Relaxed structures: P-3m1 BaMg2Bi2(0001) on P-6m2 GaSe(0001)

4 cells of BaMg2Bi2(0001) on 7 of GaSe(0001), with [2-1-10] along [5-4-10]; the film is strained by +2.3% and +2.3% in the plane and −1.5% along its normal. The learned potential PET-MAD placed the film on the substrate, for up to three pairs of terminations. DFT then relaxed up to 6 Å on each side of the interface, with the rest of the substrate held and the rest of the film rigid, and the same atoms of each slab alone.

The interface (12 Ba, 24 Bi, 56 Ga, 24 Mg and 56 Se atoms), relaxed in r2SCAN+rVV10:
172
Lattice="-1.8799 9.7683 0 -7.5196 -6.5122 0 0 0 67.2" pbc="T T F"
Se -5.641 -3.253 6.758
Se -7.521 0.003 6.758
Se -3.761 0.003 6.758
Se -0.001 0.003 6.758
Se -5.641 3.259 6.758
Se -1.881 3.259 6.758
Se -3.761 6.515 6.758
Ga -7.522 -4.339 7.92
Ga -5.642 -1.083 7.92
Ga -1.882 -1.083 7.92
Ga -7.522 2.173 7.92
Ga -3.762 2.173 7.92
Ga -5.642 5.429 7.92
Ga -1.882 5.429 7.92
Ga -7.519 -4.342 10.361
Ga -5.639 -1.085 10.361
Ga -1.879 -1.086 10.361
Ga -7.519 2.171 10.361
Ga -3.759 2.171 10.361
Ga -5.639 5.427 10.361
Ga -1.879 5.427 10.361
Se -5.64 -3.256 11.522
Se -7.52 0 11.522
Se -3.76 0 11.522
Se 0 0 11.522
Se -5.64 3.256 11.522
Se -1.88 3.256 11.522
Se -3.76 6.512 11.522
Se -7.52 -2.171 14.788
Se -3.76 -2.171 14.788
Se -5.64 1.085 14.788
Se -1.88 1.085 14.788
Se -7.52 4.341 14.788
Se -3.76 4.341 14.788
Se -1.88 7.597 14.788
Ga -5.64 -3.256 15.947
Ga -7.52 0 15.947
Ga -3.76 0 15.947
Ga 0 0 15.947
Ga -5.64 3.256 15.947
Ga -1.88 3.256 15.947
Ga -3.76 6.512 15.947
Ga -5.64 -3.256 18.379
Ga -7.52 0 18.379
Ga -3.76 0 18.379
Ga 0 0 18.379
Ga -5.64 3.256 18.379
Ga -1.88 3.256 18.379
Ga -3.76 6.512 18.379
Se -7.52 -2.171 19.537
Se -3.76 -2.171 19.537
Se -5.64 1.085 19.537
Se -1.88 1.085 19.537
Se -7.52 4.341 19.537
Se -3.76 4.341 19.537
Se -1.88 7.597 19.537
Se -5.64 -3.256 22.804
Se -7.52 0 22.804
Se -3.76 0 22.804
Se 0 0 22.804
Se -5.64 3.256 22.804
Se -1.88 3.256 22.804
Se -3.76 6.512 22.804
Ga -7.52 -4.341 23.961
Ga -5.64 -1.085 23.961
Ga -1.88 -1.085 23.961
Ga -7.52 2.171 23.961
Ga -3.76 2.171 23.961
Ga -5.64 5.427 23.961
Ga -1.88 5.427 23.961
Ga -7.52 -4.341 26.392
Ga -5.64 -1.085 26.392
Ga -1.88 -1.085 26.392
Ga -7.52 2.171 26.392
Ga -3.76 2.171 26.392
Ga -5.64 5.427 26.392
Ga -1.88 5.427 26.392
Se -5.64 -3.256 27.55
Se -7.52 0 27.55
Se -3.76 0 27.55
Se 0 0 27.55
Se -5.64 3.256 27.55
Se -1.88 3.256 27.55
Se -3.76 6.512 27.55
Se -7.52 -2.171 30.816
Se -3.76 -2.171 30.816
Se -5.64 1.085 30.816
Se -1.88 1.085 30.816
Se -7.52 4.341 30.816
Se -3.76 4.341 30.816
Se -1.88 7.597 30.816
Ga -5.635 -3.255 31.959
Ga -7.523 0.005 31.96
Ga -3.756 0.009 31.983
Ga -9.395 3.249 31.983
Ga -5.64 3.256 31.966
Ga -1.883 3.251 31.959
Ga -3.769 6.512 31.984
Ga -5.644 -3.26 34.376
Ga -7.513 0 34.376
Ga -3.776 0.024 34.432
Ga -9.371 3.259 34.431
Ga -5.64 3.256 34.393
Ga -1.881 3.261 34.376
Ga -3.771 6.487 34.433
Se -7.52 -2.17 35.505
Se -3.792 -2.15 35.583
Se -5.664 1.096 35.58
Se -1.845 1.102 35.583
Se -3.756 4.314 35.579
Se -7.498 4.359 35.578
Se -1.881 7.56 35.584
Mg -4.643 -1.656 38.569
Mg -0.964 1.625 38.576
Mg -1.843 6.567 38.572
Mg -5.615 3.265 38.675
Bi -7.495 -2.163 39.221
Bi -3.759 1.074 39.239
Bi -8.442 2.749 39.239
Bi -4.649 5.969 39.244
Ba -5.614 -4.315 41.473
Ba -1.855 -1.073 41.471
Ba -6.566 0.548 41.474
Ba -2.782 3.805 41.472
Bi -4.675 -1.615 43.615
Bi -0.915 1.641 43.615
Bi -5.614 3.269 43.615
Bi -1.855 6.525 43.615
Mg -7.494 -2.158 44.52
Mg -3.734 1.098 44.52
Mg -8.434 2.726 44.52
Mg -4.674 5.982 44.52
Mg -4.672 -1.615 46.549
Mg -0.912 1.641 46.549
Mg -5.612 3.269 46.549
Mg -1.852 6.525 46.549
Bi -7.493 -2.157 47.453
Bi -3.733 1.099 47.453
Bi -8.433 2.727 47.453
Bi -4.674 5.983 47.453
Ba -5.614 -4.329 49.596
Ba -1.854 -1.073 49.596
Ba -6.553 0.555 49.596
Ba -2.794 3.811 49.596
Bi -4.675 -1.615 51.738
Bi -0.915 1.641 51.738
Bi -5.614 3.269 51.738
Bi -1.855 6.525 51.738
Mg -7.494 -2.158 52.642
Mg -3.734 1.098 52.642
Mg -8.434 2.726 52.642
Mg -4.674 5.982 52.642
Mg -4.672 -1.615 54.672
Mg -0.912 1.641 54.672
Mg -5.612 3.269 54.672
Mg -1.852 6.525 54.672
Bi -7.493 -2.157 55.576
Bi -3.733 1.099 55.576
Bi -8.433 2.727 55.576
Bi -4.674 5.983 55.576
Ba -5.61 -4.326 57.738
Ba -1.85 -1.07 57.738
Ba -6.55 0.558 57.738
Ba -2.79 3.814 57.738
Bi -4.673 -1.617 59.987
Bi -0.913 1.639 59.987
Bi -5.613 3.267 59.987
Bi -1.853 6.523 59.987
Mg -7.496 -2.156 60.474
Mg -3.736 1.1 60.474
Mg -8.436 2.728 60.474
Mg -4.676 5.984 60.474

The strained slab of P-3m1 BaMg2Bi2(0001) alone (12 Ba, 24 Bi and 24 Mg atoms), relaxed in r2SCAN+rVV10:
60
Lattice="-1.8799 9.7683 0 -7.5196 -6.5122 0 0 0 35.84" pbc="T T F"
Mg -4.672 -1.617 7.005
Mg -0.911 1.64 7.005
Mg -5.611 3.267 7.005
Mg -1.851 6.523 7.005
Bi -7.491 -2.16 7.523
Bi -3.731 1.095 7.524
Bi -8.431 2.724 7.523
Bi -4.671 5.98 7.523
Ba -5.609 -4.328 9.799
Ba -1.85 -1.071 9.799
Ba -6.55 0.556 9.799
Ba -2.789 3.813 9.8
Bi -4.668 -1.613 11.939
Bi -0.908 1.643 11.939
Bi -5.608 3.271 11.939
Bi -1.848 6.527 11.939
Mg -7.487 -2.156 12.843
Mg -3.727 1.1 12.843
Mg -8.427 2.728 12.843
Mg -4.667 5.984 12.843
Mg -4.665 -1.614 14.873
Mg -0.905 1.643 14.873
Mg -5.605 3.271 14.873
Mg -1.845 6.527 14.873
Bi -7.487 -2.156 15.777
Bi -3.727 1.1 15.777
Bi -8.427 2.728 15.777
Bi -4.667 5.985 15.777
Ba -5.607 -4.327 17.92
Ba -1.847 -1.071 17.92
Ba -6.547 0.557 17.92
Ba -2.787 3.813 17.92
Bi -4.668 -1.613 20.062
Bi -0.908 1.643 20.062
Bi -5.608 3.271 20.062
Bi -1.848 6.527 20.062
Mg -7.487 -2.156 20.966
Mg -3.727 1.1 20.966
Mg -8.427 2.728 20.966
Mg -4.667 5.984 20.966
Mg -4.665 -1.614 22.996
Mg -0.905 1.643 22.996
Mg -5.605 3.271 22.996
Mg -1.845 6.527 22.996
Bi -7.487 -2.156 23.899
Bi -3.727 1.1 23.899
Bi -8.427 2.728 23.899
Bi -4.667 5.985 23.899
Ba -5.603 -4.325 26.062
Ba -1.843 -1.069 26.062
Ba -6.543 0.56 26.062
Ba -2.783 3.816 26.062
Bi -4.666 -1.615 28.311
Bi -0.906 1.641 28.311
Bi -5.606 3.269 28.311
Bi -1.846 6.525 28.311
Mg -7.489 -2.155 28.797
Mg -3.73 1.101 28.797
Mg -8.429 2.729 28.797
Mg -4.67 5.986 28.797

The interface (12 Ba, 24 Bi, 56 Ga, 24 Mg and 56 Se atoms), relaxed in r2SCAN+rVV10:
172
Lattice="-1.8799 9.7683 0 -7.5196 -6.5122 0 0 0 67.2" pbc="T T F"
Se -7.521 -2.168 6.751
Se -3.761 -2.167 6.751
Se -5.641 1.089 6.751
Se -1.881 1.089 6.751
Se -7.521 4.345 6.751
Se -3.761 4.345 6.751
Se -1.881 7.601 6.751
Ga -5.642 -3.253 7.913
Ga -7.522 0.003 7.913
Ga -3.762 0.003 7.913
Ga -0.002 0.003 7.913
Ga -5.642 3.259 7.913
Ga -1.882 3.259 7.913
Ga -3.762 6.515 7.913
Ga -5.639 -3.256 10.354
Ga -7.519 0 10.354
Ga -3.759 0 10.354
Ga -9.399 3.256 10.354
Ga -5.639 3.256 10.354
Ga -1.879 3.256 10.354
Ga -3.759 6.512 10.354
Se -7.52 -2.171 11.515
Se -3.76 -2.171 11.515
Se -5.64 1.085 11.515
Se -1.88 1.085 11.515
Se -7.52 4.341 11.515
Se -3.76 4.341 11.515
Se -1.88 7.597 11.515
Se -5.64 -3.256 14.781
Se -7.52 0 14.781
Se -3.76 0 14.781
Se 0 0 14.781
Se -5.64 3.256 14.781
Se -1.88 3.256 14.781
Se -3.76 6.512 14.781
Ga -7.52 -4.341 15.939
Ga -5.64 -1.085 15.939
Ga -1.88 -1.085 15.939
Ga -7.52 2.171 15.939
Ga -3.76 2.171 15.939
Ga -5.64 5.427 15.939
Ga -1.88 5.427 15.939
Ga -7.52 -4.341 18.37
Ga -5.64 -1.085 18.37
Ga -1.88 -1.085 18.37
Ga -7.52 2.171 18.37
Ga -3.76 2.171 18.37
Ga -5.64 5.427 18.37
Ga -1.88 5.427 18.37
Se -5.64 -3.256 19.527
Se -7.52 0 19.527
Se -3.76 0 19.527
Se 0 0 19.527
Se -5.64 3.256 19.527
Se -1.88 3.256 19.527
Se -3.76 6.512 19.527
Se -7.52 -2.171 22.794
Se -3.76 -2.171 22.794
Se -5.64 1.085 22.794
Se -1.88 1.085 22.794
Se -7.52 4.341 22.794
Se -3.76 4.341 22.794
Se -1.88 7.597 22.794
Ga -5.64 -3.256 23.953
Ga -7.52 0 23.953
Ga -3.76 0 23.953
Ga 0 0 23.953
Ga -5.64 3.256 23.953
Ga -1.88 3.256 23.953
Ga -3.76 6.512 23.953
Ga -5.64 -3.256 26.384
Ga -7.52 0 26.384
Ga -3.76 0 26.384
Ga 0 0 26.384
Ga -5.64 3.256 26.384
Ga -1.88 3.256 26.384
Ga -3.76 6.512 26.384
Se -7.52 -2.171 27.543
Se -3.76 -2.171 27.543
Se -5.64 1.085 27.543
Se -1.88 1.085 27.543
Se -7.52 4.341 27.543
Se -3.76 4.341 27.543
Se -1.88 7.597 27.543
Se -5.64 -3.256 30.809
Se -7.52 0 30.809
Se -3.76 0 30.809
Se 0 0 30.809
Se -5.64 3.256 30.809
Se -1.88 3.256 30.809
Se -3.76 6.512 30.809
Ga -5.644 -1.081 31.95
Ga -7.521 -4.346 31.954
Ga -1.877 -1.076 31.975
Ga -7.516 2.164 31.977
Ga -3.76 2.172 31.958
Ga -5.634 5.426 31.952
Ga -1.89 5.426 31.971
Ga -7.522 -4.329 34.374
Ga -5.64 -1.086 34.364
Ga -1.9 -1.07 34.425
Ga -7.494 2.169 34.429
Ga -3.76 2.174 34.385
Ga -5.64 5.421 34.37
Ga -1.896 5.4 34.414
Se -5.634 -3.253 35.5
Se -7.529 -0.042 35.569
Se -3.789 0.011 35.564
Se -1.876 3.233 35.572
Se -9.374 3.273 35.577
Se -5.619 3.267 35.576
Se -3.79 6.526 35.575
Mg -8.716 3.689 38.542
Mg -7.709 -1.139 38.593
Mg -4.878 6.931 38.603
Mg -3.978 2.07 38.673
Bi -5.855 -3.361 39.225
Bi -2.105 -0.113 39.245
Bi -6.798 1.563 39.248
Bi -3.005 4.775 39.233
Ba -4.92 -0.642 41.476
Ba -1.139 2.61 41.477
Ba -5.852 4.26 41.478
Ba -2.087 7.505 41.475
Bi -7.73 -1.179 43.618
Bi -3.97 2.077 43.618
Bi -8.67 3.705 43.618
Bi -4.91 6.961 43.618
Mg -5.849 -3.35 44.523
Mg -2.089 -0.094 44.523
Mg -6.789 1.534 44.523
Mg -3.029 4.79 44.523
Mg -7.727 -1.18 46.553
Mg -3.967 2.076 46.553
Mg -8.667 3.705 46.553
Mg -4.907 6.961 46.553
Bi -5.849 -3.35 47.456
Bi -2.089 -0.094 47.456
Bi -6.789 1.534 47.456
Bi -3.029 4.79 47.456
Ba -4.909 -0.637 49.599
Ba -1.149 2.619 49.599
Ba -5.849 4.247 49.599
Ba -2.089 7.503 49.599
Bi -7.73 -1.179 51.741
Bi -3.97 2.077 51.741
Bi -8.67 3.705 51.741
Bi -4.91 6.961 51.741
Mg -5.849 -3.35 52.646
Mg -2.089 -0.094 52.646
Mg -6.789 1.534 52.646
Mg -3.029 4.79 52.646
Mg -7.727 -1.18 54.675
Mg -3.967 2.076 54.675
Mg -8.667 3.705 54.675
Mg -4.907 6.961 54.675
Bi -5.849 -3.35 55.579
Bi -2.089 -0.094 55.579
Bi -6.789 1.534 55.579
Bi -3.029 4.79 55.579
Ba -4.905 -0.635 57.741
Ba -1.145 2.622 57.741
Ba -5.845 4.25 57.741
Ba -2.085 7.506 57.741
Bi -7.728 -1.181 59.99
Bi -3.969 2.075 59.99
Bi -8.668 3.703 59.99
Bi -4.908 6.959 59.99
Mg -5.852 -3.349 60.477
Mg -2.092 -0.093 60.477
Mg -6.792 1.535 60.477
Mg -3.032 4.791 60.477
